Relaxed structures from a DFT study of CH3CH(CH2)NC(CH3)NCH(CH3)CH3 adsorbed on Co/Si-terminated CoSi(100)

They can include metastable forms and reference structures, such as a clean host or a free molecule. Learned potentials proposed many of the starting structures, and made any amorphous part.

A slab (C8Co64H16N2Si64), relaxed in rev-vdW-DF2 with the first 64 atoms held:
154
Lattice="12.4992 0 0 0 12.4992 0 0 0 25" pbc="T T F"
Co 0 2.219 6
Co 6.25 2.219 6
Co 3.125 5.344 6
Co 9.374 5.344 6
Co 0 8.469 6
Co 6.25 8.469 6
Co 3.125 11.594 6
Co 9.374 11.594 6
Si 0.983 0 6.055
Si 7.232 0 6.055
Si 4.107 3.125 6.055
Si 10.357 3.125 6.055
Si 0.983 6.25 6.055
Si 7.232 6.25 6.055
Si 4.107 9.374 6.055
Si 10.357 9.374 6.055
Si 4.687 0.58 6.874
Si 10.937 0.58 6.874
Co 2.468 1.562 6.929
Co 8.718 1.562 6.929
Si 1.562 3.704 6.874
Si 7.812 3.704 6.874
Co 5.593 4.687 6.929
Co 11.842 4.687 6.929
Si 4.687 6.829 6.874
Si 10.937 6.829 6.874
Co 2.468 7.812 6.929
Co 8.718 7.812 6.929
Si 1.562 9.954 6.874
Si 7.812 9.954 6.874
Co 5.593 10.937 6.929
Co 11.842 10.937 6.929
Co 4.687 2.468 8.21
Co 10.937 2.468 8.21
Co 1.562 5.593 8.21
Co 7.812 5.593 8.21
Co 4.687 8.718 8.21
Co 10.937 8.718 8.21
Co 1.562 11.842 8.21
Co 7.812 11.842 8.21
Si 0.58 1.562 8.264
Si 6.829 1.562 8.264
Si 3.704 4.687 8.264
Si 9.954 4.687 8.264
Si 0.58 7.812 8.264
Si 6.829 7.812 8.264
Si 3.704 10.937 8.264
Si 9.954 10.937 8.264
Co 5.344 0 9.139
Co 11.594 0 9.139
Si 3.125 0.983 9.084
Si 9.374 0.983 9.084
Co 2.219 3.125 9.139
Co 8.469 3.125 9.139
Si 0 4.107 9.084
Si 6.25 4.107 9.084
Co 5.344 6.25 9.139
Co 11.594 6.25 9.139
Si 3.125 7.232 9.084
Si 9.374 7.232 9.084
Co 2.219 9.374 9.139
Co 8.469 9.374 9.139
Si 0 10.357 9.084
Si 6.25 10.357 9.084
Co 0.012 2.214 10.423
Co 6.258 2.214 10.425
Co 3.132 5.339 10.426
Co 9.389 5.346 10.43
Co 0.011 8.472 10.429
Co 6.266 8.467 10.423
Co 3.138 11.592 10.421
Co 9.392 11.601 10.421
Si 7.235 0.002 10.491
Si 4.104 3.117 10.494
Si 10.356 3.117 10.492
Si 0.982 6.241 10.489
Si 7.237 6.254 10.492
Si 4.109 9.375 10.489
Si 10.365 9.384 10.497
Si 0.98 12.492 10.495
Si 4.69 0.568 11.303
Si 10.956 0.559 11.338
Co 2.477 1.527 11.316
Co 8.732 1.528 11.348
Si 1.562 3.688 11.304
Si 7.816 3.71 11.286
Co 5.605 4.66 11.302
Co 11.853 4.666 11.306
Si 4.704 6.816 11.291
Si 10.945 6.834 11.307
Co 2.493 7.771 11.306
Co 8.743 7.795 11.311
Si 1.57 9.938 11.299
Si 7.818 9.944 11.299
Co 5.606 10.912 11.309
Co 11.86 10.927 11.339
Co 4.722 2.486 12.615
Co 10.959 2.477 12.597
Co 1.604 5.608 12.612
Co 7.861 5.647 12.613
Co 4.752 8.733 12.6
Co 10.994 8.767 12.625
Co 1.61 11.828 12.608
Co 7.861 11.848 12.587
Si 0.576 1.499 12.837
Si 6.851 1.547 12.819
Si 3.727 4.651 12.844
Si 0.596 7.819 12.794
Si 6.868 7.802 12.848
Si 9.977 10.942 12.815
Si 9.993 4.684 12.857
Si 3.738 10.913 12.861
Co 8.445 3.126 13.349
Co 2.189 3.056 13.406
Si 6.346 4.077 13.448
Co 5.346 6.191 13.395
Co 11.597 6.215 13.41
Si 3.25 7.154 13.44
Co 2.268 9.267 13.372
Co 8.468 9.331 13.408
Co 5.339 12.449 13.41
Si 3.209 0.926 13.468
Si 0.077 4.058 13.452
Si 9.488 7.216 13.471
Si 6.352 10.328 13.469
Co 11.592 12.389 13.534
Si 9.467 0.968 13.599
Si 0.14 10.337 13.631
H 1.752 9.011 15.152
C 9.176 0.825 15.498
H 11.436 2.467 15.491
N 0.128 10.243 15.458
N 11.383 12.187 15.475
H 8.521 12.448 15.644
H 8.643 1.703 15.902
H 12.449 7.574 15.926
C 1.159 9.368 16.057
C 11.92 11.174 16.144
C 10.514 0.639 16.22
C 11.251 1.958 16.447
H 2.525 11.016 16.396
C 0.616 8.07 16.651
H 12.224 1.788 16.935
H 1.448 7.386 16.878
C 2.192 10.103 16.912
H 10.648 2.625 17.082
H 3.068 9.454 17.056
H 10.281 0.216 17.207
H 0.045 8.234 17.576
C 11.711 11.003 17.63
H 10.645 10.82 17.835
H 1.813 10.379 17.906
H 12.264 10.148 18.018
H 12.014 11.898 18.191

A slab (C8Co64H16N2Si64), relaxed in rev-vdW-DF2 with the first 64 atoms held:
154
Lattice="12.4992 0 0 0 12.4992 0 0 0 25" pbc="T T F"
Co 0 2.219 6
Co 6.25 2.219 6
Co 3.125 5.344 6
Co 9.374 5.344 6
Co 0 8.469 6
Co 6.25 8.469 6
Co 3.125 11.594 6
Co 9.374 11.594 6
Si 0.983 0 6.055
Si 7.232 0 6.055
Si 4.107 3.125 6.055
Si 10.357 3.125 6.055
Si 0.983 6.25 6.055
Si 7.232 6.25 6.055
Si 4.107 9.374 6.055
Si 10.357 9.374 6.055
Si 4.687 0.58 6.874
Si 10.937 0.58 6.874
Co 2.468 1.562 6.929
Co 8.718 1.562 6.929
Si 1.562 3.704 6.874
Si 7.812 3.704 6.874
Co 5.593 4.687 6.929
Co 11.842 4.687 6.929
Si 4.687 6.829 6.874
Si 10.937 6.829 6.874
Co 2.468 7.812 6.929
Co 8.718 7.812 6.929
Si 1.562 9.954 6.874
Si 7.812 9.954 6.874
Co 5.593 10.937 6.929
Co 11.842 10.937 6.929
Co 4.687 2.468 8.21
Co 10.937 2.468 8.21
Co 1.562 5.593 8.21
Co 7.812 5.593 8.21
Co 4.687 8.718 8.21
Co 10.937 8.718 8.21
Co 1.562 11.842 8.21
Co 7.812 11.842 8.21
Si 0.58 1.562 8.264
Si 6.829 1.562 8.264
Si 3.704 4.687 8.264
Si 9.954 4.687 8.264
Si 0.58 7.812 8.264
Si 6.829 7.812 8.264
Si 3.704 10.937 8.264
Si 9.954 10.937 8.264
Co 5.344 0 9.139
Co 11.594 0 9.139
Si 3.125 0.983 9.084
Si 9.374 0.983 9.084
Co 2.219 3.125 9.139
Co 8.469 3.125 9.139
Si 0 4.107 9.084
Si 6.25 4.107 9.084
Co 5.344 6.25 9.139
Co 11.594 6.25 9.139
Si 3.125 7.232 9.084
Si 9.374 7.232 9.084
Co 2.219 9.374 9.139
Co 8.469 9.374 9.139
Si 0 10.357 9.084
Si 6.25 10.357 9.084
Co 0.009 2.214 10.426
Co 6.262 2.212 10.421
Co 3.137 5.344 10.428
Co 9.383 5.338 10.426
Co 0.016 8.468 10.424
Co 6.264 8.475 10.428
Co 3.143 11.602 10.422
Co 9.386 11.593 10.425
Si 0.987 0.002 10.493
Si 4.106 3.115 10.491
Si 10.354 3.119 10.494
Si 7.232 6.242 10.488
Si 0.986 6.254 10.491
Si 4.115 9.384 10.493
Si 10.358 9.375 10.491
Si 7.228 12.489 10.501
Si 4.709 0.554 11.34
Si 10.942 0.571 11.303
Co 2.483 1.528 11.35
Co 8.726 1.525 11.317
Si 1.566 3.71 11.287
Si 7.812 3.687 11.301
Co 5.604 4.662 11.303
Co 11.854 4.663 11.304
Si 4.695 6.828 11.301
Si 10.949 6.819 11.295
Co 2.49 7.793 11.309
Co 8.742 7.773 11.303
Si 1.571 9.945 11.298
Si 7.819 9.942 11.302
Co 5.613 10.922 11.344
Co 11.86 10.914 11.308
Co 4.712 2.472 12.593
Co 10.972 2.488 12.616
Co 1.609 5.646 12.614
Co 7.854 5.61 12.607
Co 4.737 8.748 12.608
Co 11.001 8.737 12.603
Co 7.856 11.83 12.623
Co 1.62 11.851 12.594
Si 0.605 1.548 12.821
Si 6.825 1.501 12.837
Si 9.975 4.658 12.844
Si 0.617 7.803 12.846
Si 6.854 7.828 12.801
Si 3.736 10.935 12.818
Si 9.991 10.926 12.848
Si 3.743 4.681 12.853
Co 2.195 3.126 13.35
Co 8.441 3.059 13.403
Si 0.095 4.08 13.448
Si 6.331 4.059 13.447
Co 5.349 6.21 13.401
Co 11.589 6.198 13.399
Si 9.486 7.173 13.447
Co 2.222 9.328 13.406
Co 8.519 9.3 13.37
Co 11.594 12.451 13.409
Si 9.46 0.93 13.47
Si 3.236 7.209 13.467
Si 0.108 10.328 13.467
Co 5.353 12.376 13.537
Si 3.226 0.97 13.6
Si 6.375 10.297 13.658
H 6.603 8.137 15.253
H 5.235 2.516 15.441
C 2.975 0.885 15.508
N 6.131 10.104 15.471
N 5.144 12.201 15.459
H 2.313 0.023 15.698
H 2.463 1.783 15.897
H 8.671 9.235 15.857
C 6.554 8.835 16.109
C 5.618 11.162 16.143
C 4.328 0.7 16.208
C 5.083 2.012 16.404
H 4.514 8.294 16.624
C 7.982 8.895 16.655
H 6.072 1.839 16.856
H 8.308 7.893 16.973
C 5.526 8.194 17.047
H 4.508 2.686 17.058
H 5.75 7.118 17.121
H 4.099 0.29 17.202
H 8.099 9.583 17.506
C 5.636 11.172 17.655
H 6.397 10.492 18.04
H 5.869 12.178 18.025
H 5.525 8.598 18.067
H 4.667 10.868 18.078

A slab (C8Co64H16N2Si64), relaxed in rev-vdW-DF2 with the first 64 atoms held:
154
Lattice="12.4992 0 0 0 12.4992 0 0 0 25" pbc="T T F"
Co 0 2.219 6
Co 6.25 2.219 6
Co 3.125 5.344 6
Co 9.374 5.344 6
Co 0 8.469 6
Co 6.25 8.469 6
Co 3.125 11.594 6
Co 9.374 11.594 6
Si 0.983 0 6.055
Si 7.232 0 6.055
Si 4.107 3.125 6.055
Si 10.357 3.125 6.055
Si 0.983 6.25 6.055
Si 7.232 6.25 6.055
Si 4.107 9.374 6.055
Si 10.357 9.374 6.055
Si 4.687 0.58 6.874
Si 10.937 0.58 6.874
Co 2.468 1.562 6.929
Co 8.718 1.562 6.929
Si 1.562 3.704 6.874
Si 7.812 3.704 6.874
Co 5.593 4.687 6.929
Co 11.842 4.687 6.929
Si 4.687 6.829 6.874
Si 10.937 6.829 6.874
Co 2.468 7.812 6.929
Co 8.718 7.812 6.929
Si 1.562 9.954 6.874
Si 7.812 9.954 6.874
Co 5.593 10.937 6.929
Co 11.842 10.937 6.929
Co 4.687 2.468 8.21
Co 10.937 2.468 8.21
Co 1.562 5.593 8.21
Co 7.812 5.593 8.21
Co 4.687 8.718 8.21
Co 10.937 8.718 8.21
Co 1.562 11.842 8.21
Co 7.812 11.842 8.21
Si 0.58 1.562 8.264
Si 6.829 1.562 8.264
Si 3.704 4.687 8.264
Si 9.954 4.687 8.264
Si 0.58 7.812 8.264
Si 6.829 7.812 8.264
Si 3.704 10.937 8.264
Si 9.954 10.937 8.264
Co 5.344 0 9.139
Co 11.594 0 9.139
Si 3.125 0.983 9.084
Si 9.374 0.983 9.084
Co 2.219 3.125 9.139
Co 8.469 3.125 9.139
Si 0 4.107 9.084
Si 6.25 4.107 9.084
Co 5.344 6.25 9.139
Co 11.594 6.25 9.139
Si 3.125 7.232 9.084
Si 9.374 7.232 9.084
Co 2.219 9.374 9.139
Co 8.469 9.374 9.139
Si 0 10.357 9.084
Si 6.25 10.357 9.084
Co 0.006 2.212 10.425
Co 6.262 2.214 10.426
Co 3.14 5.348 10.428
Co 9.385 5.342 10.425
Co 0.018 8.466 10.425
Co 6.262 8.48 10.428
Co 3.141 11.59 10.424
Co 9.387 11.586 10.423
Si 4.11 3.129 10.479
Si 10.354 3.116 10.494
Si 7.234 6.249 10.489
Si 0.986 6.251 10.494
Si 4.119 9.383 10.508
Si 10.357 9.372 10.487
Si 0.982 12.49 10.489
Si 7.231 12.485 10.491
Si 4.708 0.563 11.32
Si 10.938 0.561 11.305
Co 2.47 1.541 11.288
Co 8.728 1.527 11.309
Si 1.564 3.699 11.296
Si 7.816 3.69 11.305
Co 5.607 4.669 11.308
Co 11.857 4.651 11.308
Si 4.697 6.836 11.307
Si 10.95 6.809 11.299
Co 2.495 7.792 11.315
Co 8.738 7.793 11.312
Si 1.574 9.944 11.305
Si 7.823 9.932 11.33
Co 11.863 10.906 11.31
Co 5.61 10.929 11.364
Co 4.715 2.498 12.586
Co 10.969 2.474 12.616
Co 1.614 5.617 12.612
Co 7.855 5.608 12.607
Co 10.994 8.725 12.594
Co 4.759 8.756 12.638
Co 7.843 11.83 12.603
Co 1.619 11.864 12.613
Si 0.594 1.541 12.844
Si 6.833 1.513 12.804
Si 9.976 4.649 12.849
Si 0.615 7.793 12.84
Si 6.87 7.824 12.824
Si 3.751 10.91 12.844
Si 9.964 10.884 12.822
Si 3.739 4.678 12.85
Si 3.184 0.959 13.401
Co 2.208 3.079 13.398
Co 8.435 3.052 13.413
Co 5.349 6.21 13.404
Co 11.595 6.182 13.401
Co 2.214 9.329 13.417
Co 11.571 12.431 13.411
Si 9.447 0.911 13.469
Si 0.097 4.061 13.467
Si 6.335 4.069 13.462
Si 3.237 7.209 13.474
Si 9.488 7.156 13.462
Co 8.52 9.215 13.521
Si 0.093 10.315 13.471
Co 5.327 12.429 13.545
Si 6.41 10.344 13.711
H 4.96 1.961 15.266
H 6.269 7.524 15.418
C 8.504 9.339 15.519
N 6.284 10.336 15.533
N 5.432 12.49 15.481
H 9.004 10.312 15.681
H 9.14 8.56 15.967
C 5.067 1.282 16.126
H 2.943 0.787 16.178
C 7.154 9.356 16.231
C 5.83 11.439 16.182
H 7.145 1.843 16.406
C 6.485 7.992 16.393
C 3.694 1.289 16.81
H 3.367 2.331 16.949
H 5.529 8.083 16.931
C 6.195 1.898 16.96
H 7.146 7.314 16.954
H 5.968 2.963 17.129
H 7.341 9.737 17.247
C 5.802 11.398 17.692
H 3.679 0.802 17.795
H 6.336 1.429 17.943
H 5.456 10.413 18.033
H 6.805 11.569 18.114
H 5.134 12.153 18.102

A slab (C8Co64H16N2Si64), relaxed in rev-vdW-DF2 with the first 64 atoms held:
154
Lattice="12.4992 0 0 0 12.4992 0 0 0 25" pbc="T T F"
Co 0 2.219 6
Co 6.25 2.219 6
Co 3.125 5.344 6
Co 9.374 5.344 6
Co 0 8.469 6
Co 6.25 8.469 6
Co 3.125 11.594 6
Co 9.374 11.594 6
Si 0.983 0 6.055
Si 7.232 0 6.055
Si 4.107 3.125 6.055
Si 10.357 3.125 6.055
Si 0.983 6.25 6.055
Si 7.232 6.25 6.055
Si 4.107 9.374 6.055
Si 10.357 9.374 6.055
Si 4.687 0.58 6.874
Si 10.937 0.58 6.874
Co 2.468 1.562 6.929
Co 8.718 1.562 6.929
Si 1.562 3.704 6.874
Si 7.812 3.704 6.874
Co 5.593 4.687 6.929
Co 11.842 4.687 6.929
Si 4.687 6.829 6.874
Si 10.937 6.829 6.874
Co 2.468 7.812 6.929
Co 8.718 7.812 6.929
Si 1.562 9.954 6.874
Si 7.812 9.954 6.874
Co 5.593 10.937 6.929
Co 11.842 10.937 6.929
Co 4.687 2.468 8.21
Co 10.937 2.468 8.21
Co 1.562 5.593 8.21
Co 7.812 5.593 8.21
Co 4.687 8.718 8.21
Co 10.937 8.718 8.21
Co 1.562 11.842 8.21
Co 7.812 11.842 8.21
Si 0.58 1.562 8.264
Si 6.829 1.562 8.264
Si 3.704 4.687 8.264
Si 9.954 4.687 8.264
Si 0.58 7.812 8.264
Si 6.829 7.812 8.264
Si 3.704 10.937 8.264
Si 9.954 10.937 8.264
Co 5.344 0 9.139
Co 11.594 0 9.139
Si 3.125 0.983 9.084
Si 9.374 0.983 9.084
Co 2.219 3.125 9.139
Co 8.469 3.125 9.139
Si 0 4.107 9.084
Si 6.25 4.107 9.084
Co 5.344 6.25 9.139
Co 11.594 6.25 9.139
Si 3.125 7.232 9.084
Si 9.374 7.232 9.084
Co 2.219 9.374 9.139
Co 8.469 9.374 9.139
Si 0 10.357 9.084
Si 6.25 10.357 9.084
Co 0.012 2.219 10.428
Co 6.258 2.213 10.425
Co 3.14 5.35 10.428
Co 9.389 5.343 10.424
Co 0.018 8.477 10.422
Co 6.261 8.468 10.425
Co 3.137 11.587 10.421
Co 9.383 11.588 10.426
Si 4.107 3.117 10.488
Si 10.36 3.129 10.491
Si 0.99 6.26 10.493
Si 7.233 6.251 10.491
Si 4.103 9.364 10.501
Si 10.361 9.376 10.493
Si 0.981 12.489 10.491
Si 7.229 12.493 10.494
Si 4.687 0.562 11.301
Si 10.94 0.585 11.287
Co 2.479 1.537 11.303
Co 8.729 1.538 11.304
Si 1.57 3.703 11.301
Si 7.824 3.694 11.295
Co 5.617 4.649 11.303
Co 11.864 4.668 11.308
Si 4.694 6.817 11.302
Si 10.945 6.82 11.298
Co 2.488 7.797 11.344
Co 8.734 7.789 11.308
Si 1.584 9.928 11.34
Si 7.816 9.945 11.303
Co 5.601 10.899 11.317
Co 11.857 10.902 11.35
Co 4.729 2.485 12.607
Co 10.983 2.522 12.614
Co 1.61 5.623 12.606
Co 7.875 5.612 12.603
Co 4.73 8.705 12.624
Co 10.994 8.726 12.594
Co 1.587 11.846 12.592
Co 7.847 11.863 12.616
Si 6.85 1.533 12.844
Si 3.728 4.703 12.8
Si 9.991 4.678 12.847
Si 0.61 7.811 12.818
Si 6.865 7.8 12.85
Si 3.7 10.875 12.837
Si 9.978 10.922 12.821
Si 0.618 1.557 12.853
Co 11.568 0.001 13.35
Si 3.206 0.934 13.447
Si 9.468 0.955 13.448
Co 2.223 3.085 13.4
Co 8.464 3.073 13.399
Si 6.361 4.048 13.448
Co 5.392 6.174 13.371
Co 11.596 6.203 13.405
Co 8.468 9.326 13.409
Co 5.316 12.433 13.403
Si 0.11 4.084 13.466
Si 9.482 7.203 13.466
Co 2.227 9.252 13.537
Si 6.334 10.304 13.47
Si 0.1 10.344 13.599
Si 3.247 7.172 13.658
H 3.437 5.001 15.242
H 2.113 11.888 15.438
N 2.991 6.973 15.468
N 2.014 9.075 15.459
C 12.348 10.263 15.507
H 11.684 9.402 15.696
H 5.515 6.07 15.881
H 11.838 11.162 15.895
C 3.39 5.693 16.102
C 2.48 8.031 16.142
C 1.202 10.075 16.208
C 1.959 11.385 16.403
H 1.337 5.176 16.589
C 4.812 5.727 16.664
H 2.948 11.21 16.855
H 5.121 4.715 16.969
C 2.342 5.061 17.024
H 2.551 3.983 17.097
H 1.386 12.061 17.056
H 0.972 9.667 17.202
H 4.929 6.399 17.528
C 2.492 8.036 17.654
H 2.334 5.463 18.045
H 3.244 7.346 18.039
H 2.735 9.037 18.028
H 1.518 7.74 18.074
